Relaxed point defects in ZrSnO3 (R-3)

Each is one defect in a periodic cell, named by the atoms that it adds and removes. Nearby atoms may have rearranged, and its site needn't be the most stable one. Unless it was free, the lattice is the bulk crystal's, which may come from another functional.

One O vacancy (O35Sn12Zr12, charge +2), loosely relaxed in r2SCAN+rVV10:
59
Lattice="-2.7123 -7.8298 6.7609 -8.137 1.566 6.7609 -8.137 -1.566 -6.7609" pbc="T T T"
O -9.972 -1.494 -4.413
Zr -8.184 -1.547 -3.351
O -6.337 -1.498 -2.312
O -9.01 -3.117 -2.232
O -11.824 -1.505 -2.184
Sn -5.373 -3.032 -1.166
Sn -10.867 -3.15 -1.14
Sn -10.957 -6.219 1.206
Sn -13.665 -1.724 1.174
Sn -8.136 -1.579 1.157
Sn -2.701 -1.503 1.19
O -12.717 0.024 2.111
O -7.296 -6.278 2.192
O -4.457 -4.672 2.212
O -7.203 -3.192 2.213
O -9.991 -7.842 2.282
O -15.276 -4.6 2.342
O -9.958 -4.626 2.306
O -1.759 -3.133 2.289
O -15.46 -1.549 2.301
O -4.578 -1.508 2.29
O -12.772 -6.231 2.363
O -12.61 -3.149 2.396
O -9.867 -1.545 2.403
O -7.285 -0.072 2.41
Zr -11.029 0.002 3.087
Zr -5.404 -3.156 3.25
Zr -8.222 -7.797 3.332
Zr -8.128 -4.721 3.282
Zr -2.691 -4.616 3.379
Zr -16.255 -3.101 3.443
Zr -13.601 -7.806 3.468
Zr -13.541 -4.669 3.542
Zr -10.819 -3.112 3.487
Zr -5.459 -0.034 3.522
O -6.305 -7.897 4.305
O -3.543 -6.352 4.297
O -6.35 -4.641 4.416
O -3.646 -3.183 4.447
O -11.786 -7.838 4.528
O -8.954 -6.268 4.465
O -17.213 -4.673 4.472
O -9.007 -3.268 4.544
O -11.646 -1.45 4.453
O -14.463 -6.243 4.57
O -11.732 -4.628 4.592
O -14.486 -3.104 4.559
O -6.222 -1.694 4.562
Sn -5.396 -6.3 5.443
Sn -16.376 -6.296 5.61
Sn -10.783 -6.279 5.621
Sn -7.859 -2.095 5.806
Sn -13.587 -4.657 7.835
Sn -7.889 -4.651 7.963
O -9.873 -4.593 8.843
O -12.596 -6.372 8.907
O -7.268 -6.301 9.121
Zr -10.734 -6.088 9.765
O -9.205 -6.302 11.187

One O vacancy (O35Sn12Zr12), loosely relaxed in r2SCAN+rVV10:
59
Lattice="-2.7123 -7.8298 6.7609 -8.137 1.566 6.7609 -8.137 -1.566 -6.7609" pbc="T T T"
O -9.915 -1.532 -4.472
Zr -8.141 -1.567 -3.353
O -8.988 -3.138 -2.258
O -11.764 -1.514 -2.277
O -6.333 -1.522 -2.291
Sn -10.846 -3.123 -1.169
Sn -5.417 -3.115 -1.18
Sn -10.851 -6.245 1.19
Sn -13.614 -1.638 1.159
Sn -8.124 -1.591 1.182
Sn -2.696 -1.574 1.185
O -12.628 0.04 2.237
O -9.938 -7.869 2.281
O -7.287 -6.25 2.273
O -12.702 -6.241 2.288
O -15.328 -4.662 2.315
O -9.913 -4.673 2.313
O -4.487 -4.666 2.293
O -12.637 -3.174 2.307
O -7.21 -3.183 2.296
O -1.791 -3.175 2.306
O -15.43 -1.563 2.29
O -9.969 -1.568 2.293
O -4.556 -1.569 2.275
O -7.208 0.014 2.285
Zr -13.565 -7.819 3.35
Zr -8.147 -7.819 3.344
Zr -10.894 -0.017 3.312
Zr -13.556 -4.694 3.433
Zr -8.126 -4.69 3.444
Zr -2.722 -4.682 3.416
Zr -16.273 -3.135 3.377
Zr -10.834 -3.147 3.4
Zr -5.426 -3.123 3.391
Zr -5.407 -0.008 3.398
O -6.343 -7.89 4.446
O -11.781 -7.864 4.481
O -14.41 -6.276 4.506
O -8.98 -6.286 4.502
O -3.542 -6.309 4.471
O -17.195 -4.674 4.483
O -11.766 -4.653 4.518
O -6.32 -4.685 4.482
O -14.494 -3.159 4.501
O -9.065 -3.17 4.488
O -3.638 -3.169 4.501
O -6.251 -1.567 4.476
O -11.679 -1.547 4.489
Sn -8.243 -1.335 5.44
Sn -16.277 -6.28 5.589
Sn -10.843 -6.285 5.594
Sn -5.402 -6.314 5.569
Sn -13.572 -4.673 7.941
Sn -8.096 -4.639 7.898
O -12.625 -6.326 9.026
O -7.215 -6.29 9.04
O -10.005 -4.683 8.999
Zr -10.813 -6.24 10.046
O -9.089 -6.308 11.227

One O vacancy (O83Sn28Zr28, charge +1, atomic moments summing to 0.4 μB), loosely relaxed in r2SCAN+rVV10:
139
Lattice="10.8493 9.3958 0 -2.7123 14.0937 0 2.7123 7.8298 13.5218" pbc="T T T"
Sn -0.025 3.096 1.165
Sn 2.69 7.791 1.165
Sn 8.108 7.793 1.166
Sn -0.028 12.495 1.16
Sn 5.404 12.508 1.156
Sn 2.691 17.192 1.169
Sn 8.101 17.183 1.158
O 0.906 4.697 2.261
O 3.611 6.183 2.258
O 0.833 7.798 2.257
O 6.257 7.801 2.259
O 3.618 9.397 2.256
O 9.041 9.395 2.26
O 0.895 10.884 2.251
O 6.321 10.889 2.256
O 3.549 12.501 2.255
O 8.972 12.501 2.262
O 0.907 14.096 2.256
O 6.333 14.1 2.264
O -1.816 15.582 2.256
O 3.612 15.583 2.257
O 9.031 15.582 2.259
O 0.835 17.197 2.257
O 6.254 17.196 2.261
O 3.618 18.792 2.266
O 9.039 18.787 2.251
O 6.316 20.277 2.258
O 8.967 21.895 2.254
Zr -0.026 6.228 3.344
Zr 5.399 6.231 3.349
Zr 2.685 10.928 3.336
Zr 8.11 10.927 3.343
Zr -0.025 15.623 3.342
Zr 8.112 20.319 3.335
Zr 2.688 4.661 3.375
Zr -0.029 9.361 3.368
Zr 5.399 9.365 3.371
Zr 2.688 14.056 3.374
Zr 8.111 14.059 3.382
Zr 5.4 15.625 3.352
Zr 5.397 18.756 3.384
Zr 8.111 23.453 3.375
O 1.755 6.191 4.462
O 4.539 7.792 4.461
O 1.762 9.405 4.455
O 7.188 9.405 4.463
O 4.463 10.889 4.46
O 9.893 10.891 4.463
O 1.827 12.485 4.458
O 7.253 12.486 4.466
O -0.947 14.1 4.459
O 4.475 14.1 4.465
O 9.904 14.099 4.468
O 1.755 15.588 4.459
O 7.182 15.591 4.467
O -0.883 17.183 4.463
O 4.54 17.184 4.47
O 9.965 17.185 4.459
O 1.765 18.799 4.464
O 7.191 18.799 4.462
O 4.468 20.29 4.467
O 9.891 20.286 4.454
O 7.254 21.879 4.458
Sn 2.681 7.801 5.547
Sn -0.026 12.488 5.553
Sn 5.393 12.489 5.557
Sn 10.828 12.49 5.554
Sn 2.685 17.187 5.557
Sn 8.116 17.197 5.561
Sn 5.405 21.892 5.553
Sn 5.373 9.289 7.885
Sn 2.691 14.09 7.919
Sn 8.109 14.123 7.909
Sn 0.111 18.808 7.882
Sn 5.422 18.809 7.932
Sn 10.849 18.785 7.919
Sn 8.164 23.418 7.913
O 6.325 10.992 8.936
O 11.728 14.135 8.93
O 3.564 9.378 9.017
O 0.944 10.984 9.027
O 9.079 12.434 8.982
O 3.628 12.474 9.019
O 0.843 14.091 9.037
O 6.268 14.102 9.017
O 3.627 15.683 9.041
O 9.074 15.688 9.023
O 0.899 17.167 9.042
O 6.338 17.178 9.024
O 11.775 17.176 9.033
O 3.569 18.798 9.046
O 9.001 18.783 9.039
O 0.97 20.4 9.022
O 6.371 20.395 9.057
O 3.66 21.879 9.06
O 9.067 21.854 9.055
O 6.361 23.496 9.093
O 9.024 25.014 9.08
Zr 8.211 26.713 9.909
Zr 5.301 25.037 9.967
Zr 2.722 7.811 10.117
Zr 2.717 10.939 10.14
Zr 5.386 12.557 10.112
Zr 5.411 15.672 10.144
Zr 2.703 17.224 10.114
Zr 8.123 17.216 10.103
Zr 10.863 21.897 10.124
Zr 10.841 15.697 10.161
Zr 8.158 20.331 10.176
Zr 2.726 20.352 10.184
Zr 5.446 21.899 10.162
Zr 10.853 25.026 10.181
O 1.867 9.37 11.231
O 4.53 10.994 11.203
O 1.8 12.475 11.229
O 7.238 12.453 11.157
O 10.009 14.019 11.153
O 4.572 14.078 11.238
O 7.212 15.683 11.214
O 12.638 15.668 11.211
O 4.483 17.183 11.237
O 9.908 17.167 11.243
O 1.84 18.778 11.236
O 7.278 18.76 11.241
O 9.954 20.368 11.241
O 1.784 21.889 11.24
O 4.605 23.52 11.209
O 9.854 26.565 11.194
O 1.778 15.703 11.251
O 4.515 20.4 11.269
O 7.224 21.853 11.278
O 10.018 23.447 11.267
Sn 8.077 23.61 12.148
Sn 2.703 14.082 12.348
Sn 8.154 14.061 12.28
Sn 2.732 23.502 12.327
Sn 10.822 28.155 12.326
Sn 5.433 18.762 12.362
Sn 10.869 18.778 12.354

One O vacancy (O35Sn12Zr12, charge +2), loosely relaxed in HSE06:
59
Lattice="-2.7123 -7.8298 6.7609 -8.137 1.566 6.7609 -8.137 -1.566 -6.7609" pbc="T T T"
O -9.966 -1.487 -4.4
Zr -8.186 -1.546 -3.342
O -6.338 -1.493 -2.318
O -9.007 -3.117 -2.236
O -11.832 -1.5 -2.195
Sn -10.871 -3.156 -1.159
Sn -5.376 -3.037 -1.184
Sn -10.957 -6.216 1.229
Sn -13.675 -1.736 1.19
Sn -8.136 -1.575 1.165
Sn -2.707 -1.498 1.221
O -12.724 0.021 2.112
O -7.303 -6.278 2.2
O -4.455 -4.66 2.218
O -7.202 -3.193 2.218
O -9.992 -7.852 2.29
O -9.949 -4.619 2.31
O -1.754 -3.134 2.298
O -15.467 -1.547 2.314
O -4.592 -1.51 2.298
O -12.774 -6.229 2.374
O -15.273 -4.59 2.355
O -12.606 -3.156 2.402
O -9.874 -1.541 2.406
O -7.284 -0.062 2.407
Zr -11.044 -0.004 3.081
Zr -8.224 -7.799 3.328
Zr -8.126 -4.72 3.283
Zr -5.408 -3.155 3.255
Zr -2.691 -4.61 3.375
Zr -16.256 -3.099 3.449
Zr -13.599 -7.803 3.47
Zr -13.541 -4.668 3.542
Zr -10.817 -3.116 3.476
Zr -5.459 -0.031 3.507
O -6.313 -7.908 4.298
O -3.529 -6.349 4.289
O -6.348 -4.648 4.395
O -3.654 -3.19 4.437
O -11.642 -1.457 4.44
O -11.792 -7.845 4.525
O -8.951 -6.27 4.45
O -17.219 -4.663 4.47
O -9.006 -3.267 4.536
O -6.225 -1.686 4.548
O -14.45 -6.242 4.566
O -11.733 -4.62 4.583
O -14.49 -3.114 4.554
Sn -5.395 -6.298 5.419
Sn -16.372 -6.294 5.587
Sn -10.787 -6.282 5.599
Sn -7.848 -2.105 5.782
Sn -13.578 -4.663 7.872
Sn -7.881 -4.639 7.982
O -12.584 -6.388 8.937
O -9.874 -4.594 8.855
O -7.262 -6.298 9.127
Zr -10.723 -6.085 9.773
O -9.199 -6.31 11.182

One O vacancy (O35Sn12Zr12, charge +1, atomic moments summing to 0.4 μB), relaxed in HSE06:
59
Lattice="-2.7123 -7.8298 6.7609 -8.137 1.566 6.7609 -8.137 -1.566 -6.7609" pbc="T T T"
O -9.928 -1.52 -4.447
Zr -8.156 -1.567 -3.355
O -8.988 -3.136 -2.26
O -11.786 -1.505 -2.26
O -6.339 -1.52 -2.302
Sn -10.842 -3.118 -1.171
Sn -5.402 -3.101 -1.191
Sn -10.865 -6.234 1.219
Sn -13.637 -1.673 1.173
Sn -8.118 -1.608 1.191
Sn -2.71 -1.559 1.212
O -12.664 0.035 2.206
O -9.944 -7.869 2.299
O -7.301 -6.258 2.284
O -12.721 -6.24 2.315
O -9.91 -4.651 2.334
O -4.477 -4.655 2.299
O -15.303 -4.626 2.309
O -12.615 -3.168 2.337
O -7.204 -3.193 2.309
O -1.778 -3.174 2.308
O -15.447 -1.565 2.293
O -4.577 -1.562 2.299
O -7.241 -0.021 2.336
O -9.923 -1.556 2.351
Zr -10.977 -0.014 3.215
Zr -13.569 -7.816 3.38
Zr -8.182 -7.807 3.369
Zr -8.122 -4.7 3.426
Zr -2.711 -4.653 3.419
Zr -16.266 -3.129 3.4
Zr -10.832 -3.143 3.429
Zr -5.422 -3.137 3.381
Zr -5.411 -0.012 3.424
Zr -13.552 -4.689 3.452
O -6.328 -7.912 4.402
O -3.53 -6.333 4.409
O -11.787 -7.868 4.489
O -14.419 -6.264 4.503
O -8.972 -6.284 4.505
O -17.198 -4.673 4.473
O -6.322 -4.684 4.468
O -11.761 -4.641 4.53
O -14.49 -3.152 4.504
O -9.049 -3.193 4.524
O -3.638 -3.177 4.493
O -6.25 -1.592 4.509
O -11.662 -1.521 4.465
Sn -8.195 -1.43 5.381
Sn -5.39 -6.32 5.519
Sn -16.301 -6.294 5.568
Sn -10.847 -6.288 5.593
Sn -8.016 -4.644 7.918
Sn -13.585 -4.655 7.959
O -12.61 -6.358 9.018
O -9.97 -4.65 8.956
O -7.226 -6.306 9.066
Zr -10.767 -6.159 9.927
O -9.129 -6.319 11.199

One O vacancy (O35Sn12Zr12), relaxed in HSE06:
59
Lattice="-2.7123 -7.8298 6.7609 -8.137 1.566 6.7609 -8.137 -1.566 -6.7609" pbc="T T T"
O -9.91 -1.527 -4.464
Zr -8.141 -1.566 -3.352
O -8.983 -3.137 -2.265
O -11.769 -1.51 -2.284
O -6.337 -1.518 -2.296
Sn -10.846 -3.122 -1.187
Sn -5.412 -3.114 -1.194
Sn -10.851 -6.245 1.209
Sn -13.614 -1.637 1.169
Sn -8.127 -1.592 1.208
Sn -2.689 -1.574 1.196
O -12.633 0.045 2.245
O -9.936 -7.876 2.289
O -7.294 -6.25 2.285
O -12.709 -6.243 2.299
O -15.324 -4.653 2.322
O -9.911 -4.668 2.319
O -4.483 -4.658 2.304
O -12.636 -3.179 2.313
O -7.207 -3.187 2.308
O -1.786 -3.178 2.314
O -15.43 -1.563 2.302
O -9.986 -1.566 2.296
O -4.555 -1.569 2.28
O -7.204 0.027 2.286
Zr -8.149 -7.817 3.346
Zr -10.907 -0.023 3.31
Zr -13.564 -7.822 3.353
Zr -13.556 -4.693 3.435
Zr -8.13 -4.688 3.446
Zr -2.718 -4.684 3.412
Zr -16.273 -3.133 3.382
Zr -10.832 -3.148 3.401
Zr -5.426 -3.12 3.395
Zr -5.407 -0.011 3.395
O -6.349 -7.899 4.436
O -11.783 -7.869 4.477
O -14.409 -6.277 4.494
O -8.975 -6.285 4.497
O -3.533 -6.312 4.458
O -17.197 -4.666 4.479
O -6.324 -4.681 4.476
O -11.769 -4.649 4.509
O -14.494 -3.162 4.496
O -9.073 -3.177 4.48
O -3.639 -3.176 4.492
O -6.244 -1.563 4.464
O -11.675 -1.549 4.479
Sn -8.25 -1.328 5.416
Sn -5.398 -6.323 5.544
Sn -16.282 -6.286 5.565
Sn -10.843 -6.285 5.58
Sn -8.092 -4.637 7.917
Sn -13.568 -4.672 7.974
O -12.62 -6.34 9.047
O -7.208 -6.299 9.044
O -10.004 -4.677 9.004
Zr -10.803 -6.23 10.035
O -9.095 -6.316 11.214

F in place of one O atom (FO35Sn12Zr12, charge -1), loosely relaxed in r2SCAN+rVV10:
60
Lattice="-2.7123 -7.8298 6.7609 -8.137 1.566 6.7609 -8.137 -1.566 -6.7609" pbc="T T T"
O -9.922 -1.539 -4.501
Zr -8.142 -1.578 -3.386
O -8.984 -3.151 -2.297
O -11.749 -1.544 -2.296
O -6.353 -1.54 -2.312
Sn -10.851 -3.166 -1.218
Sn -5.463 -3.129 -1.16
Sn -10.89 -6.265 1.162
Sn -13.51 -1.593 1.183
Sn -2.719 -1.565 1.15
Sn -8.213 -1.462 1.26
O -9.947 -7.902 2.219
O -7.278 -6.295 2.184
O -9.945 -4.668 2.238
O -4.456 -4.675 2.193
O -1.75 -3.167 2.235
O -4.587 -1.54 2.214
O -12.709 -6.261 2.287
O -15.327 -4.701 2.319
O -12.649 -3.184 2.317
O -7.245 -3.123 2.274
O -15.379 -1.566 2.267
O -10.057 -1.551 2.347
O -12.536 -0.013 2.346
O -7.202 0.092 2.336
Zr -8.13 -7.862 3.281
Zr -8.13 -4.727 3.325
Zr -2.686 -4.703 3.333
Zr -16.252 -3.139 3.332
Zr -5.407 -3.143 3.293
Zr -13.564 -7.847 3.362
Zr -13.55 -4.715 3.433
Zr -10.829 -3.152 3.385
Zr -5.437 -0.013 3.385
Zr -10.842 0.016 3.612
O -9.009 -6.295 4.396
O -6.331 -4.688 4.369
O -3.612 -3.145 4.388
O -11.763 -7.877 4.459
O -6.489 -7.812 4.504
O -14.402 -6.295 4.521
O -3.565 -6.112 4.508
O -17.178 -4.656 4.463
O -11.769 -4.686 4.502
O -9.073 -3.311 4.474
O -14.492 -3.174 4.495
O -6.148 -1.63 4.481
O -11.673 -1.603 4.6
F -9.59 1.002 5.176
Sn -8.131 -1.556 5.387
Sn -10.793 -6.289 5.553
Sn -5.451 -6.254 5.588
Sn -16.255 -6.244 5.6
Sn -8.154 -4.692 7.922
Sn -13.492 -4.799 7.967
O -7.216 -6.286 9.073
O -9.995 -4.786 9.096
O -12.621 -6.348 9.188
Zr -10.872 -6.247 10.34
O -9.068 -6.343 11.352

F in place of one O atom (FO83Sn28Zr28, charge +1), relaxed in r2SCAN+rVV10:
140
Lattice="10.8493 9.3958 0 -2.7123 14.0937 0 2.7123 7.8298 13.5218" pbc="T T T"
Sn -0.003 3.133 1.179
Sn 2.711 7.833 1.178
Sn 8.134 7.831 1.181
Sn -0.004 12.528 1.179
Sn 5.428 12.529 1.203
Sn 2.719 17.231 1.182
Sn 8.137 17.231 1.193
O 0.931 4.735 2.275
O 3.633 6.225 2.275
O 0.858 7.838 2.276
O 6.282 7.84 2.277
O 3.643 9.435 2.276
O 9.065 9.435 2.276
O 0.92 10.92 2.274
O 6.34 10.926 2.271
O 3.577 12.533 2.275
O 8.993 12.539 2.278
O 0.934 14.131 2.271
O 6.36 14.141 2.275
O -1.792 15.619 2.272
O 3.641 15.615 2.268
O 9.058 15.619 2.28
O 0.864 17.235 2.27
O 6.279 17.234 2.279
O 3.644 18.831 2.279
O 9.067 18.83 2.275
O 6.344 20.317 2.276
O 8.993 21.933 2.276
Zr 2.714 4.699 3.39
Zr 0.002 6.266 3.36
Zr 5.423 6.267 3.361
Zr -0.001 9.397 3.395
Zr 5.42 9.396 3.397
Zr 2.709 10.962 3.36
Zr 8.136 10.965 3.36
Zr 2.712 14.097 3.392
Zr 8.139 14.098 3.403
Zr 0 15.66 3.353
Zr 5.424 15.666 3.373
Zr 5.423 18.798 3.398
Zr 8.135 20.362 3.361
Zr 8.136 23.493 3.393
O 1.781 6.227 4.479
O 4.563 7.827 4.479
O 1.79 9.439 4.48
O 7.212 9.445 4.479
O 4.489 10.926 4.48
O 9.915 10.93 4.478
O 1.854 12.525 4.474
O 7.272 12.524 4.476
O -0.921 14.14 4.476
O 4.501 14.138 4.481
O 9.929 14.137 4.484
O 1.783 15.627 4.472
O 7.205 15.627 4.486
O -0.856 17.219 4.474
O 4.562 17.224 4.482
O 9.99 17.221 4.479
O 1.789 18.837 4.48
O 7.215 18.837 4.481
O 4.491 20.328 4.481
O 9.915 20.323 4.478
O 7.277 21.921 4.478
Sn 2.708 7.829 5.574
Sn -0.001 12.53 5.571
Sn 5.418 12.528 5.576
Sn 10.855 12.527 5.569
Sn 2.708 17.227 5.574
Sn 8.139 17.233 5.578
Sn 5.425 21.93 5.574
Sn 5.402 9.331 7.911
Sn 2.687 14.099 7.932
Sn 8.111 14.12 7.907
Sn 0.073 18.795 7.919
Sn 5.405 18.804 7.935
Sn 10.864 18.769 7.912
Sn 8.153 23.461 7.924
O 3.577 9.385 9.031
O 0.944 10.976 9.025
O 6.342 10.999 8.986
O 3.621 12.479 9.029
O 9.067 12.46 8.983
O 6.266 14.107 9.023
O 11.721 14.116 8.991
O 9.075 15.691 9.024
O 6.334 17.181 9.025
O 11.784 17.172 9.033
O 9.006 18.777 9.025
O 0.963 20.393 9.042
O 6.361 20.405 9.041
O 9.066 21.862 9.03
O 0.833 14.107 9.051
O 3.622 15.689 9.054
O 0.887 17.163 9.072
O 3.559 18.791 9.059
O 3.66 21.88 9.066
O 6.345 23.502 9.091
O 9.029 25.033 9.101
Zr 5.341 25.058 10.032
Zr 8.17 26.691 9.99
Zr 2.727 7.817 10.126
Zr 5.39 12.556 10.115
Zr 5.411 15.673 10.15
Zr 2.692 17.219 10.137
Zr 8.121 17.208 10.104
Zr 8.152 20.322 10.125
Zr 10.868 21.891 10.09
Zr 2.722 10.941 10.155
Zr 10.842 15.694 10.166
Zr 2.728 20.352 10.193
Zr 5.443 21.918 10.155
Zr 10.834 25.036 10.212
O 1.857 9.375 11.236
O 4.522 11 11.221
O 1.787 12.474 11.227
O 7.219 12.479 11.182
O 4.565 14.084 11.241
O 9.991 14.056 11.184
O 7.211 15.69 11.223
O 12.638 15.684 11.228
O 4.481 17.185 11.246
O 9.907 17.184 11.238
O 7.283 18.77 11.224
O 9.928 20.398 11.24
O 4.594 23.512 11.223
O 9.861 26.573 11.233
O 1.773 15.695 11.271
O 1.842 18.783 11.254
O 4.524 20.404 11.267
O 7.239 21.849 11.275
O 1.788 21.892 11.251
O 10.003 23.42 11.292
F 7.18 25.154 11.283
Sn 8.141 14.076 12.31
Sn 10.854 18.792 12.347
Sn 2.731 23.502 12.344
Sn 10.826 28.173 12.348
Sn 2.706 14.071 12.356
Sn 5.443 18.769 12.354
Sn 8.265 23.242 12.455

F in place of one O atom (FO83Sn28Zr28, atomic moments summing to 0.5 μB), relaxed in r2SCAN+rVV10:
140
Lattice="10.8493 9.3958 0 -2.7123 14.0937 0 2.7123 7.8298 13.5218" pbc="T T T"
Sn 5.468 12.492 1.131
Sn 2.762 17.217 1.142
Sn 0.009 3.119 1.171
Sn 2.738 7.815 1.162
Sn 8.162 7.823 1.17
Sn 0.024 12.518 1.155
Sn 8.148 17.192 1.172
O 0.945 10.9 2.243
O 0.957 14.123 2.247
O 0.952 4.718 2.265
O 3.662 6.21 2.26
O 0.881 7.813 2.258
O 6.313 7.821 2.266
O 3.677 9.414 2.257
O 9.098 9.416 2.277
O 6.4 10.889 2.282
O 3.586 12.528 2.25
O 9.023 12.52 2.291
O 6.369 14.081 2.329
O -1.771 15.605 2.261
O 3.675 15.604 2.257
O 9.073 15.593 2.28
O 0.883 17.224 2.257
O 6.311 17.203 2.284
O 3.678 18.816 2.264
O 9.088 18.803 2.254
O 6.367 20.298 2.263
O 9.021 21.917 2.258
Zr 5.453 6.249 3.348
Zr 2.74 10.953 3.324
Zr 0.029 15.653 3.331
Zr 8.162 20.341 3.336
Zr 2.74 4.683 3.373
Zr 0.021 6.244 3.353
Zr 0.028 9.379 3.369
Zr 5.455 9.384 3.382
Zr 8.168 10.942 3.373
Zr 2.737 14.081 3.366
Zr 8.156 14.072 3.412
Zr 5.449 15.635 3.374
Zr 5.449 18.773 3.387
Zr 8.169 23.475 3.387
O 1.806 6.214 4.463
O 4.593 7.806 4.466
O 1.816 9.427 4.452
O 7.241 9.413 4.485
O 4.512 10.912 4.458
O 9.957 10.904 4.485
O 1.873 12.504 4.45
O 7.316 12.494 4.505
O -0.886 14.123 4.459
O 4.506 14.125 4.489
O 9.961 14.122 4.489
O 1.804 15.614 4.455
O 7.231 15.611 4.491
O -0.828 17.206 4.464
O 4.587 17.207 4.479
O 10.018 17.209 4.464
O 1.815 18.822 4.465
O 7.243 18.826 4.47
O 4.52 20.305 4.471
O 9.944 20.306 4.451
O 7.311 21.898 4.466
Sn 0.028 12.511 5.55
Sn 2.735 7.821 5.552
Sn 5.435 12.507 5.568
Sn 10.89 12.509 5.569
Sn 2.728 17.209 5.561
Sn 8.168 17.225 5.568
Sn 5.461 21.902 5.57
Sn 5.447 9.318 7.912
Sn 2.665 14.131 7.907
Sn 8.112 14.121 7.871
Sn 0.073 18.787 7.918
Sn 5.401 18.845 7.936
Sn 10.852 18.781 7.876
Sn 8.131 23.481 7.951
O 9.057 12.478 8.939
O 3.597 9.386 8.996
O 0.948 10.984 8.97
O 6.343 11.01 8.963
O 3.608 12.495 8.974
O 0.824 14.132 9.027
O 6.254 14.126 8.974
O 11.717 14.127 8.966
O 3.611 15.709 9.028
O 9.077 15.704 8.975
O 6.326 17.197 8.992
O 11.795 17.194 8.989
O 8.99 18.784 8.979
O 0.976 20.396 9.027
O 9.054 21.876 9.024
O 0.884 17.163 9.067
O 3.56 18.804 9.055
O 6.343 20.43 9.058
O 3.687 21.887 9.087
O 6.355 23.515 9.146
O 9.008 25.035 9.136
Zr 5.344 25.086 10.046
Zr 8.15 26.706 9.999
Zr 2.736 7.826 10.093
Zr 2.718 10.947 10.096
Zr 5.382 12.568 10.058
Zr 5.406 15.687 10.119
Zr 10.847 15.709 10.112
Zr 2.68 17.229 10.13
Zr 8.121 17.217 10.062
Zr 8.146 20.333 10.12
Zr 10.869 21.906 10.062
Zr 2.743 20.369 10.186
Zr 5.472 21.937 10.246
Zr 10.814 25.032 10.247
O 1.864 9.387 11.195
O 4.51 11.02 11.179
O 1.802 12.471 11.183
O 7.18 12.521 11.152
O 4.552 14.095 11.196
O 9.982 14.116 11.153
O 7.209 15.697 11.185
O 12.636 15.704 11.195
O 4.482 17.189 11.228
O 9.91 17.202 11.189
O 1.84 18.797 11.246
O 7.283 18.756 11.2
O 9.952 20.37 11.18
O 1.78 21.904 11.238
O 4.565 23.543 11.233
O 9.865 26.613 11.216
O 1.78 15.704 11.268
O 4.514 20.403 11.297
O 7.241 21.776 11.322
O 10.09 23.398 11.296
F 7.04 25.413 11.294
Sn 2.706 14.057 12.322
Sn 8.139 14.089 12.277
Sn 10.857 18.797 12.306
Sn 2.697 23.536 12.327
Sn 10.821 28.202 12.331
Sn 5.463 18.759 12.352
Sn 8.437 23.032 12.669

F in place of one O atom (FO35Sn12Zr12, charge +1), relaxed in HSE06:
60
Lattice="-2.7123 -7.8298 6.7609 -8.137 1.566 6.7609 -8.137 -1.566 -6.7609" pbc="T T T"
O -9.934 -1.512 -4.45
Zr -8.156 -1.559 -3.362
O -8.992 -3.132 -2.275
O -11.795 -1.506 -2.257
O -6.347 -1.51 -2.302
Sn -10.849 -3.131 -1.186
Sn -5.41 -3.103 -1.195
Sn -10.882 -6.244 1.205
Sn -13.598 -1.613 1.193
Sn -8.135 -1.565 1.184
Sn -2.716 -1.541 1.205
O -12.645 0.04 2.244
O -9.945 -7.868 2.287
O -7.296 -6.263 2.254
O -12.731 -6.245 2.309
O -4.475 -4.658 2.267
O -15.314 -4.632 2.301
O -9.924 -4.639 2.3
O -12.619 -3.163 2.324
O -7.208 -3.182 2.262
O -1.775 -3.17 2.285
O -15.438 -1.554 2.284
O -9.947 -1.542 2.336
O -4.587 -1.538 2.292
O -7.241 0.001 2.346
Zr -8.127 -4.707 3.35
Zr -5.418 -3.144 3.315
Zr -10.936 0.011 3.279
Zr -13.573 -7.817 3.391
Zr -8.177 -7.81 3.364
Zr -13.553 -4.686 3.44
Zr -2.705 -4.654 3.406
Zr -16.266 -3.119 3.385
Zr -10.839 -3.122 3.403
Zr -5.436 -0.006 3.444
O -6.347 -7.873 4.413
O -3.556 -6.287 4.419
O -6.351 -4.642 4.447
O -11.788 -7.86 4.483
O -14.422 -6.257 4.498
O -8.973 -6.263 4.471
O -17.201 -4.654 4.47
O -11.759 -4.633 4.506
O -9.038 -3.197 4.5
O -3.651 -3.169 4.458
O -14.492 -3.149 4.49
O -6.265 -1.618 4.514
O -11.672 -1.528 4.468
F -9.092 0.111 4.522
Sn -5.419 -6.269 5.518
Sn -16.297 -6.271 5.571
Sn -10.835 -6.269 5.573
Sn -8 -1.814 5.667
Sn -13.571 -4.678 7.925
Sn -8.056 -4.682 7.968
O -12.621 -6.333 9.001
O -9.973 -4.67 8.997
O -7.239 -6.31 9.078
Zr -10.809 -6.18 9.998
O -9.12 -6.305 11.221
